Relaxed structures: Fm-3m KF(100) on Fm-3m LaN(100)

5 cells of KF(100) on 5 of LaN(100), with [03-1] along [01-3]; the film is strained by +0.2% and +0.2% in the plane and +0.2% along its normal. The learned potential PET-MAD placed the film on the substrate, for up to three pairs of terminations. DFT then relaxed up to 6 Å on each side of the interface, with the rest of the substrate held and the rest of the film rigid, and the same atoms of each slab alone.

The interface (35 F, 35 K, 45 La and 45 N atoms), relaxed in r2SCAN+rVV10:
160
Lattice="3.7406 7.4812 0 -7.4812 3.7406 0 0 0 53.76" pbc="T T F"
La -7.479 3.743 6.997
La -3.738 3.743 6.997
La 0.002 3.743 6.997
La -3.738 7.483 6.997
La 0.002 7.484 6.997
N -1.877 1.858 7.09
N -5.617 5.598 7.09
N -1.877 5.598 7.09
N 1.864 5.598 7.09
N -1.877 9.339 7.09
N -0.004 0.003 9.442
N -3.744 3.743 9.442
N -0.004 3.743 9.442
N -3.744 7.484 9.442
N -0.004 7.484 9.442
La -1.868 1.871 9.523
La -5.608 5.611 9.523
La -1.868 5.611 9.523
La 1.873 5.611 9.523
La -1.868 9.352 9.523
La 0 0 12.118
N -1.87 1.87 12.118
La -3.741 3.741 12.118
La 0 3.741 12.118
N -5.611 5.611 12.118
N -1.87 5.611 12.118
N 1.87 5.611 12.118
La -3.741 7.481 12.118
La 0 7.481 12.118
N -1.87 9.351 12.118
N 0 0 14.763
La -1.87 1.87 14.763
N -3.741 3.741 14.763
N 0 3.741 14.763
La -5.611 5.611 14.763
La -1.87 5.611 14.763
La 1.87 5.611 14.763
N -3.741 7.481 14.763
N 0 7.481 14.763
La -1.87 9.351 14.763
La 0 0 17.408
N -1.87 1.87 17.408
La -3.741 3.741 17.408
La 0 3.741 17.408
N -5.611 5.611 17.408
N -1.87 5.611 17.408
N 1.87 5.611 17.408
La -3.741 7.481 17.408
La 0 7.481 17.408
N -1.87 9.351 17.408
N 0 0 20.053
La -1.87 1.87 20.053
N -3.741 3.741 20.053
N 0 3.741 20.053
La -5.611 5.611 20.053
La -1.87 5.611 20.053
La 1.87 5.611 20.053
N -3.741 7.481 20.053
N 0 7.481 20.053
La -1.87 9.351 20.053
La 0 0 22.698
N -1.87 1.87 22.698
La -3.741 3.741 22.698
La 0 3.741 22.698
N -5.611 5.611 22.698
N -1.87 5.611 22.698
N 1.87 5.611 22.698
La -3.741 7.481 22.698
La 0 7.481 22.698
N -1.87 9.351 22.698
La -1.835 1.868 25.376
N 0.008 3.744 25.368
La -5.628 5.619 25.405
La -1.863 5.574 25.36
La 1.861 5.573 25.377
La -1.89 9.357 25.365
N -3.746 3.724 25.494
N -3.717 7.468 25.469
N -0.011 7.487 25.481
N 3.725 7.462 25.48
N -1.818 1.972 27.794
N -1.9 5.667 27.78
N -5.589 5.845 27.807
N 1.781 5.772 27.79
N -1.892 9.508 27.801
La -3.742 3.681 27.9
La -3.671 7.391 27.928
La 3.675 7.399 27.948
La -0.008 7.469 27.859
La 0.014 3.743 28.035
F -0.084 4.161 30.782
K -1.936 9.8 31.026
K -0.517 1.605 31.085
K -2.684 4.651 31.075
F 2.962 6.521 31.081
K 0.336 6.79 31.125
F -2.404 7.233 31.069
K -5.002 7.556 31.099
F -3.121 1.956 31.183
F -5.294 4.918 31.23
F -0.477 1.627 33.721
K -3.11 1.982 33.729
K -0.096 4.202 33.706
F -2.669 4.609 33.713
K -5.32 4.944 33.74
K 2.929 6.485 33.7
F 0.28 6.8 33.7
K -2.356 7.231 33.695
F -4.987 7.605 33.707
F -1.971 9.815 33.749
K -0.469 1.603 36.356
F -3.087 1.977 36.356
F -0.095 4.222 36.356
K -2.713 4.596 36.356
F -5.332 4.97 36.356
F 2.897 6.466 36.356
K 0.279 6.84 36.356
F -2.339 7.214 36.356
K -4.958 7.588 36.356
K -1.965 9.833 36.356
F -0.469 1.603 38.999
K -3.087 1.977 38.999
K -0.095 4.222 38.999
F -2.713 4.596 38.999
K -5.332 4.97 38.999
K 2.897 6.466 38.999
F 0.279 6.84 38.999
K -2.339 7.214 38.999
F -4.958 7.588 38.999
F -1.965 9.833 38.999
K -0.469 1.603 41.642
F -3.087 1.977 41.642
F -0.095 4.222 41.642
K -2.713 4.596 41.642
F -5.332 4.97 41.642
F 2.897 6.466 41.642
K 0.279 6.84 41.642
F -2.339 7.214 41.642
K -4.958 7.588 41.642
K -1.965 9.833 41.642
F -0.468 1.607 44.297
K -3.078 1.985 44.285
K -0.086 4.229 44.285
F -2.713 4.6 44.297
K -5.323 4.978 44.285
K 2.907 6.474 44.285
F 0.28 6.844 44.297
K -2.33 7.222 44.285
F -4.957 7.592 44.297
F -1.964 9.836 44.297
K -0.47 1.603 46.93
F -3.09 1.976 46.909
F -0.097 4.22 46.909
K -2.714 4.596 46.93
F -5.334 4.968 46.909
F 2.895 6.465 46.909
K 0.278 6.84 46.93
F -2.342 7.213 46.909
K -4.958 7.588 46.93
K -1.966 9.833 46.93

The strained slab of Fm-3m KF(100) alone (35 F and 35 K atoms), relaxed in r2SCAN+rVV10:
70
Lattice="3.7406 7.4812 0 -7.4812 3.7406 0 0 0 30.24" pbc="T T F"
K -0.471 1.614 7.189
F -3.09 1.988 7.206
F -0.098 4.232 7.206
K -2.715 4.606 7.189
F -5.334 4.98 7.206
F 2.895 6.476 7.206
K 0.277 6.851 7.189
F -2.342 7.224 7.206
K -4.96 7.599 7.189
K -1.967 9.843 7.189
F -0.472 1.614 9.828
K -3.089 1.988 9.836
K -0.097 4.232 9.836
F -2.716 4.606 9.828
K -5.333 4.98 9.836
K 2.896 6.477 9.836
F 0.276 6.851 9.828
K -2.341 7.225 9.836
F -4.96 7.599 9.828
F -1.968 9.843 9.828
K -0.47 1.614 12.478
F -3.089 1.988 12.478
F -0.096 4.232 12.478
K -2.715 4.606 12.478
F -5.333 4.98 12.478
F 2.896 6.476 12.478
K 0.278 6.85 12.478
F -2.341 7.224 12.478
K -4.959 7.598 12.478
K -1.967 9.843 12.478
F -0.47 1.614 15.12
K -3.089 1.988 15.12
K -0.096 4.232 15.12
F -2.715 4.606 15.12
K -5.333 4.98 15.12
K 2.896 6.476 15.12
F 0.278 6.85 15.12
K -2.341 7.224 15.12
F -4.959 7.598 15.12
F -1.967 9.843 15.12
K -0.47 1.614 17.763
F -3.089 1.988 17.763
F -0.096 4.232 17.763
K -2.715 4.606 17.763
F -5.333 4.98 17.763
F 2.896 6.476 17.763
K 0.278 6.85 17.763
F -2.341 7.224 17.763
K -4.959 7.598 17.763
K -1.967 9.843 17.763
F -0.47 1.617 20.418
K -3.08 1.995 20.407
K -0.087 4.24 20.407
F -2.714 4.61 20.418
K -5.324 4.988 20.407
K 2.905 6.484 20.407
F 0.279 6.854 20.418
K -2.332 7.232 20.407
F -4.958 7.602 20.418
F -1.966 9.847 20.418
F -3.091 1.986 23.03
F -0.099 4.23 23.03
F -5.335 4.979 23.03
F 2.894 6.475 23.03
F -2.343 7.223 23.03
K -0.471 1.614 23.052
K -2.715 4.606 23.052
K 0.277 6.85 23.052
K -4.96 7.598 23.052
K -1.967 9.843 23.052
